Relaxed surfaces of Ge2NiO6 (P42/mnm)

Miller indices refer to the conventional cell with roughly a = 4.4 Å, c = 8.6 Å. A slab's termination, or an adsorbate's site, needn't be the most stable one. Unless it was free, the lattice is the bulk crystal's, which may come from another functional.

A (110) slab (16 Ge, 8 Ni and 48 O atoms), relaxed in r2SCAN+rVV10:
72
Lattice="6.1499 0 0 0 8.5993 0 0 0 25.615" pbc="T T F"
O 0 2.908 6.935
O 0 5.691 6.935
O 0 0 6.976
O 1.924 1.461 8.028
O 4.225 1.461 8.028
O 1.91 4.3 8.018
O 4.24 4.3 8.018
O 1.924 7.139 8.028
O 4.225 7.139 8.028
Ge 0 1.447 8.05
Ni 0 4.3 8.103
Ge 0 7.152 8.05
Ni 3.075 0 8.218
Ge 3.075 2.86 8.33
Ge 3.075 5.739 8.33
O 0 2.852 9.329
O 0 5.747 9.329
O 0 0 9.357
O 3.075 0 10.063
O 3.075 2.873 10.121
O 3.075 5.726 10.121
Ni 0 0 11.206
O 1.19 1.427 11.245
O 4.96 1.427 11.245
Ge 0 2.857 11.191
O 1.205 4.3 11.248
O 4.945 4.3 11.248
Ge 0 5.742 11.191
O 1.19 7.172 11.245
O 4.96 7.172 11.245
Ge 3.075 1.424 11.32
Ni 3.075 4.3 11.318
Ge 3.075 7.175 11.32
O 3.075 0 12.482
O 3.075 2.868 12.489
O 3.075 5.731 12.489
O 0 0 13.133
O 0 2.868 13.126
O 0 5.731 13.126
Ge 0 1.424 14.295
Ni 0 4.3 14.297
Ge 0 7.175 14.295
Ni 3.075 0 14.409
O 1.885 1.427 14.37
O 4.265 1.427 14.37
Ge 3.075 2.857 14.424
O 1.87 4.3 14.367
O 4.28 4.3 14.367
Ge 3.075 5.742 14.424
O 1.885 7.172 14.37
O 4.265 7.172 14.37
O 0 2.873 15.494
O 0 5.726 15.494
O 0 0 15.552
O 3.075 0 16.258
O 3.075 2.852 16.286
O 3.075 5.747 16.286
Ge 0 2.86 17.285
Ge 0 5.739 17.285
Ni 0 0 17.397
Ni 3.075 4.3 17.512
Ge 3.075 1.447 17.565
O 1.15 1.461 17.587
O 4.999 1.461 17.587
O 1.165 4.3 17.597
O 4.985 4.3 17.597
O 1.15 7.139 17.587
O 4.999 7.139 17.587
Ge 3.075 7.152 17.565
O 3.075 0 18.639
O 3.075 2.908 18.68
O 3.075 5.691 18.68

A (110) slab (24 Ge, 12 Ni and 72 O atoms), relaxed in r2SCAN+rVV10 with the first 36 atoms held:
108
Lattice="6.1499 0 0 0 8.5993 0 0 0 31.7649" pbc="T T F"
O 0 0 13.14
O 0 2.869 13.161
O 0 5.73 13.161
Ni 3.075 0 14.345
Ge 0 1.435 14.345
O 1.891 1.43 14.345
O 4.258 1.43 14.345
Ge 3.075 2.865 14.345
Ni 0 4.3 14.345
O 1.87 4.3 14.345
O 4.28 4.3 14.345
Ge 3.075 5.734 14.345
Ge 0 7.164 14.345
O 1.891 7.169 14.345
O 4.258 7.169 14.345
O 0 2.869 15.529
O 0 5.73 15.529
O 0 0 15.55
O 3.075 0 16.215
O 3.075 2.869 16.236
O 3.075 5.73 16.236
Ni 0 0 17.42
O 1.184 1.43 17.42
Ge 3.075 1.435 17.42
O 4.966 1.43 17.42
Ge 0 2.865 17.42
O 1.205 4.3 17.42
Ni 3.075 4.3 17.42
O 4.945 4.3 17.42
Ge 0 5.734 17.42
O 1.184 7.169 17.42
Ge 3.075 7.164 17.42
O 4.966 7.169 17.42
O 3.075 0 18.625
O 3.075 2.869 18.603
O 3.075 5.73 18.603
O 0 0 6.986
O 0 2.908 6.95
O 0 5.691 6.95
O 1.924 1.46 8.018
O 4.226 1.46 8.018
O 1.909 4.3 8.014
O 4.241 4.3 8.014
O 1.924 7.139 8.018
O 4.226 7.139 8.018
Ge 0 1.444 8.069
Ni 0 4.3 8.118
Ge 0 7.155 8.069
Ni 3.075 0 8.204
Ge 3.075 2.86 8.315
Ge 3.075 5.739 8.315
O 0 2.85 9.346
O 0 5.749 9.346
O 0 0 9.373
O 3.075 0 10.062
O 3.075 2.871 10.104
O 3.075 5.728 10.104
Ni 0 0 11.229
Ge 0 2.855 11.228
Ge 0 5.744 11.228
O 1.192 1.427 11.254
Ge 3.075 1.423 11.298
O 4.958 1.427 11.254
O 1.205 4.3 11.254
Ni 3.075 4.3 11.293
O 4.945 4.3 11.254
O 1.192 7.173 11.254
Ge 3.075 7.176 11.298
O 4.958 7.173 11.254
O 3.075 0 12.478
O 3.075 2.872 12.456
O 3.075 5.727 12.456
O 0 0 19.287
O 0 2.872 19.309
O 0 5.727 19.309
Ni 3.075 0 20.536
Ge 0 1.423 20.467
O 1.883 1.427 20.511
O 4.267 1.427 20.511
Ge 3.075 2.855 20.537
Ni 0 4.3 20.472
O 1.87 4.3 20.511
O 4.28 4.3 20.511
Ge 3.075 5.744 20.537
Ge 0 7.176 20.467
O 1.883 7.173 20.511
O 4.267 7.173 20.511
O 0 0 21.703
O 0 2.871 21.661
O 0 5.728 21.661
O 3.075 0 22.392
O 3.075 2.85 22.419
O 3.075 5.749 22.419
Ge 0 2.86 23.45
Ge 0 5.739 23.45
Ni 0 0 23.56
Ni 3.075 4.3 23.647
Ge 3.075 1.444 23.696
O 1.151 1.46 23.747
O 4.999 1.46 23.747
O 1.151 7.139 23.747
O 4.999 7.139 23.747
Ge 3.075 7.155 23.696
O 1.166 4.3 23.751
O 4.984 4.3 23.751
O 3.075 0 24.779
O 3.075 2.908 24.815
O 3.075 5.691 24.815
